Relaxed structures from a DFT study of CHF3 adsorbed on β-Si3N4(0001) with 6.0 NH2 and 6.0 NH per nm²

They can include metastable forms and reference structures, such as a clean host or a free molecule. Learned potentials proposed many of the starting structures, and made any amorphous part.

A slab (CF3H46N69Si45), relaxed in r2SCAN+rVV10 with the first 60 atoms held:
164
Lattice="13.1581 0 0 -6.5791 11.3953 0 0 0 26" pbc="T T F"
H 10.907 0.976 5
H 6.859 1.361 5
H 1.971 1.461 5
H 4.328 4.775 5
H 0.28 5.159 5
H 8.55 5.26 5
H -2.251 8.573 5
H 6.859 8.957 5
H 1.971 9.058 5
H 4.546 1.866 5.36
H -0.657 2.727 5.36
H 9.268 3.005 5.359
H -2.033 5.664 5.36
H 5.922 6.525 5.36
H 2.689 6.803 5.359
H 4.546 9.463 5.36
H -0.657 10.323 5.36
H -3.89 10.602 5.359
N 8.772 0 6.197
Si 10.487 0.212 6.197
Si 7.731 1.379 6.197
Si 1.52 2.207 6.197
N -0.203 2.392 6.197
N 4.609 2.426 6.197
N 8.752 2.779 6.197
N 2.193 3.798 6.197
Si 3.908 4.011 6.197
Si 1.152 5.177 6.197
Si 8.099 6.006 6.197
N -1.97 6.225 6.197
N 6.376 6.191 6.197
N 2.173 6.577 6.197
N -4.386 7.597 6.197
Si -2.672 7.809 6.197
Si 7.731 8.975 6.197
Si 1.52 9.804 6.197
N -0.203 9.989 6.197
N 4.609 10.023 6.197
N -4.406 10.375 6.197
N 4.386 0 7.649
N 10.985 1.02 7.649
N 1.97 1.372 7.649
N 6.782 1.406 7.649
Si 5.059 1.591 7.649
Si -1.152 2.42 7.649
Si 9.251 3.586 7.649
N -2.193 3.799 7.649
N 4.406 4.818 7.649
N 0.203 5.205 7.649
N 8.549 5.171 7.649
Si -1.52 5.389 7.649
Si 5.427 6.218 7.649
Si 2.672 7.384 7.649
N 4.386 7.597 7.649
N -2.173 8.617 7.649
N 1.97 8.969 7.649
N 6.782 9.003 7.649
Si 5.059 9.188 7.649
Si -1.152 10.017 7.649
Si -3.908 11.183 7.649
N 8.772 0 9.131
Si 10.493 0.2 9.101
Si 7.738 1.39 9.102
Si 1.506 2.208 9.102
N -0.219 2.393 9.095
N 4.617 2.413 9.095
N 8.761 2.792 9.095
N 2.193 3.799 9.131
Si 3.914 3.999 9.102
Si 1.159 5.189 9.101
Si 8.085 6.006 9.101
N -1.963 6.211 9.095
N 6.36 6.19 9.095
N 2.181 6.591 9.095
N -4.386 7.597 9.131
Si -2.665 7.798 9.102
Si 7.738 8.987 9.102
Si 1.506 9.805 9.102
N -0.218 9.989 9.095
N 4.618 10.01 9.095
N -4.399 10.389 9.095
N 4.386 0 10.649
N 10.99 1.004 10.555
N 1.955 1.375 10.555
N 6.793 1.418 10.555
Si 5.073 1.587 10.556
Si -1.162 2.408 10.557
Si 9.245 3.601 10.557
N 4.41 4.801 10.557
N 0.215 5.217 10.555
N 8.532 5.174 10.555
Si -1.504 5.387 10.557
Si 5.415 6.206 10.557
Si 2.667 7.401 10.557
N -2.168 8.602 10.555
N 1.953 8.974 10.557
N 6.795 9.015 10.557
Si 5.075 9.184 10.557
Si -1.162 10.006 10.556
Si -3.911 11.197 10.556
N -2.193 3.798 10.66
N 4.386 7.597 10.65
N -0.153 2.415 11.936
N 4.562 2.453 11.938
N 8.747 2.723 11.936
N 6.422 6.217 11.939
N -2.017 6.256 11.936
N 2.172 6.524 11.939
N -0.157 10.016 11.938
N 4.564 10.05 11.939
N -4.405 10.321 11.938
Si 10.475 0.227 12.017
Si 7.718 1.36 12.02
Si 1.543 2.206 12.019
Si 3.897 4.026 12.021
Si 1.145 5.16 12.016
Si 8.116 6.009 12.017
Si -2.682 7.83 12.02
Si 7.723 8.959 12.021
Si 1.537 9.805 12.021
N 8.772 0.001 12.182
N 2.192 3.798 12.181
N -4.385 7.596 12.182
H 4.15 1.821 12.624
H 9.502 2.665 12.618
H -0.48 3.098 12.618
H -2.444 5.632 12.617
H 2.927 6.479 12.623
H 6.083 6.894 12.621
H 4.146 9.418 12.622
H -3.652 10.281 12.624
H -0.498 10.689 12.624
N 10.923 1.135 13.422
N 6.721 1.291 13.429
N 2.101 1.378 13.429
N 4.333 4.928 13.428
N 0.136 5.095 13.423
N 8.677 5.167 13.423
N -2.243 8.726 13.43
N 6.723 8.885 13.428
N 2.101 8.977 13.428
H 1.787 0.428 13.565
H 11.912 1.292 13.563
H 6.053 2.037 13.562
H 8.318 4.232 13.564
H 5.311 5.135 13.568
H -0.494 5.873 13.565
H 1.79 8.027 13.569
H -1.263 8.931 13.565
H 6.055 9.629 13.568
H 10.961 3.8 14.079
H 10.485 0.814 14.276
H 7.222 1.089 14.284
H 2.024 1.914 14.283
H 3.897 4.609 14.282
H 0.632 4.872 14.276
H 8.619 5.707 14.276
H -2.669 8.394 14.283
H 7.216 8.665 14.282
H 2.045 9.515 14.282
C 10.963 3.799 15.166
F -1.156 3.096 15.649
F 9.837 3.252 15.653
F -2.104 5.049 15.652

A slab (CF3H46N69Si45), relaxed in r2SCAN+rVV10 with the first 60 atoms held:
164
Lattice="13.1581 0 0 -6.5791 11.3953 0 0 0 26" pbc="T T F"
H 10.907 0.976 5
H 6.859 1.361 5
H 1.971 1.461 5
H 4.328 4.775 5
H 0.28 5.159 5
H 8.55 5.26 5
H -2.251 8.573 5
H 6.859 8.957 5
H 1.971 9.058 5
H 4.546 1.866 5.36
H -0.657 2.727 5.36
H 9.268 3.005 5.359
H -2.033 5.664 5.36
H 5.922 6.525 5.36
H 2.689 6.803 5.359
H 4.546 9.463 5.36
H -0.657 10.323 5.36
H -3.89 10.602 5.359
N 8.772 0 6.197
Si 10.487 0.212 6.197
Si 7.731 1.379 6.197
Si 1.52 2.207 6.197
N -0.203 2.392 6.197
N 4.609 2.426 6.197
N 8.752 2.779 6.197
N 2.193 3.798 6.197
Si 3.908 4.011 6.197
Si 1.152 5.177 6.197
Si 8.099 6.006 6.197
N -1.97 6.225 6.197
N 6.376 6.191 6.197
N 2.173 6.577 6.197
N -4.386 7.597 6.197
Si -2.672 7.809 6.197
Si 7.731 8.975 6.197
Si 1.52 9.804 6.197
N -0.203 9.989 6.197
N 4.609 10.023 6.197
N -4.406 10.375 6.197
N 4.386 0 7.649
N 10.985 1.02 7.649
N 1.97 1.372 7.649
N 6.782 1.406 7.649
Si 5.059 1.591 7.649
Si -1.152 2.42 7.649
Si 9.251 3.586 7.649
N -2.193 3.799 7.649
N 4.406 4.818 7.649
N 0.203 5.205 7.649
N 8.549 5.171 7.649
Si -1.52 5.389 7.649
Si 5.427 6.218 7.649
Si 2.672 7.384 7.649
N 4.386 7.597 7.649
N -2.173 8.617 7.649
N 1.97 8.969 7.649
N 6.782 9.003 7.649
Si 5.059 9.188 7.649
Si -1.152 10.017 7.649
Si -3.908 11.183 7.649
N 8.772 0 9.131
Si 10.493 0.201 9.102
Si 7.738 1.39 9.101
Si 1.505 2.208 9.101
N -0.219 2.391 9.095
N 4.616 2.412 9.095
N 8.759 2.793 9.095
N 2.193 3.798 9.131
Si 3.913 3.999 9.102
Si 1.159 5.189 9.102
Si 8.085 6.006 9.102
N -1.962 6.211 9.095
N 6.361 6.19 9.095
N 2.181 6.59 9.095
N -4.386 7.597 9.131
Si -2.665 7.797 9.101
Si 7.737 8.986 9.102
Si 1.506 9.805 9.102
N -0.219 9.99 9.095
N 4.617 10.01 9.095
N -4.398 10.389 9.095
N 10.989 1.003 10.557
N 1.953 1.376 10.555
N 6.794 1.419 10.555
Si 5.075 1.588 10.557
Si -1.164 2.408 10.557
Si 9.246 3.602 10.557
N 4.411 4.803 10.555
N 0.216 5.217 10.557
N 8.532 5.176 10.557
Si -1.504 5.385 10.557
Si 5.417 6.208 10.556
Si 2.668 7.398 10.556
N 4.386 7.597 10.649
N -2.169 8.6 10.555
N 1.954 8.972 10.555
N 6.793 9.015 10.555
Si 5.073 9.184 10.556
Si -1.162 10.005 10.557
Si -3.914 11.198 10.557
N 4.386 0 10.66
N -2.193 3.799 10.65
N -0.157 2.418 11.939
N 4.564 2.459 11.936
N 8.751 2.725 11.939
N 6.422 6.218 11.938
N -2.016 6.252 11.939
N 2.174 6.523 11.938
N -0.153 10.012 11.936
N 4.561 10.05 11.938
N -4.412 10.32 11.936
Si 10.476 0.227 12.021
Si 7.724 1.362 12.017
Si 1.537 2.21 12.017
Si 3.897 4.032 12.02
Si 1.144 5.161 12.021
Si 8.117 6.007 12.021
Si -2.683 7.824 12.017
Si 7.717 8.957 12.02
Si 1.542 9.802 12.02
N 8.771 -0.001 12.182
N 2.194 3.798 12.182
N -4.386 7.598 12.182
H 4.139 1.833 12.618
H 9.507 2.68 12.622
H -0.496 3.095 12.622
H -2.433 5.62 12.622
H 2.927 6.482 12.624
H 6.081 6.891 12.624
H 4.15 9.418 12.624
H -3.658 10.264 12.618
H -0.482 10.693 12.618
N 10.912 1.13 13.428
N 6.715 1.296 13.424
N 2.096 1.369 13.424
N 4.336 4.929 13.429
N 0.144 5.087 13.428
N 8.681 5.179 13.428
N -2.235 8.73 13.424
N 6.721 8.888 13.429
N 2.099 8.974 13.429
H 1.734 0.436 13.566
H 11.89 1.337 13.567
H 6.088 2.076 13.567
H 8.371 4.228 13.568
H 5.315 5.134 13.564
H -0.524 5.831 13.568
H 1.787 8.023 13.563
H -1.246 8.884 13.566
H 6.054 9.633 13.564
H 4.38 0 14.081
H 10.475 0.813 14.282
H 7.213 1.074 14.276
H 2.038 1.911 14.276
H 3.909 4.598 14.284
H 0.637 4.867 14.282
H 8.625 5.716 14.282
H -2.675 8.409 14.276
H 7.222 8.683 14.283
H 2.025 9.509 14.283
C 4.379 0.004 15.168
F 4.469 1.255 15.65
F -1.163 10.697 15.656
F -3.327 10.854 15.655
